Relaxed structures from a DFT study of a 3-layer stack of WS2 in AbA BcB AbA stacking; sites lettered from the bottom, anions in capitals

They can include metastable forms, forms that only their symmetry keeps from distorting, and reference structures, such as a clean host or a free molecule. Many lattices were held, and may come from another functional.

A free-standing sheet (6 S and 3 W atoms), relaxed in optB86b-vdW:
9
Lattice="2.7439 -1.5842 0 2.7439 1.5842 0 0 0 30" pbc="T T F"
S 0 0 7.191
W 1.829 0 8.77
S 0 0 10.351
S 1.829 0 13.42
W 3.659 0 15
S 1.829 0 16.58
S 0 0 19.649
W 1.829 0 21.23
S 0 0 22.809
